Relaxed crystal structures

LiB3O5 (P1), relaxed in HSE06:
{"group": "P1", "cell": {"a": 4.352, "b": 4.815, "c": 4.132, "alpha": 74.54, "beta": 60.95, "gamma": 78.56}, "sites": [["B", "1a", 0, 0, 0], ["B", "1a", 0.589, 0.1825, 0.6801], ["B", "1a", 0.468, 0.7094, 0.5706], ["Li", "1a", 0.1809, 0.4058, 0.2914], ["O", "1a", 0.27, 0.1176, 0.0111], ["O", "1a", 0.689, 0.9383, 0.4185], ["O", "1a", 0.8687, 0.1892, 0.7572], ["O", "1a", 0.153, 0.7246, 0.8808], ["O", "1a", 0.5675, 0.4621, 0.4275]]}

LiBO2 (P-4m2), relaxed in HSE06:
{"group": "P-4m2", "cell": {"a": 2.525, "c": 4.383}, "sites": [["B", "1a", 0, 0, 0], ["Li", "1c", 0.5, 0.5, 0.5], ["O", "2g", 0, 0.5, 0.1873]]}
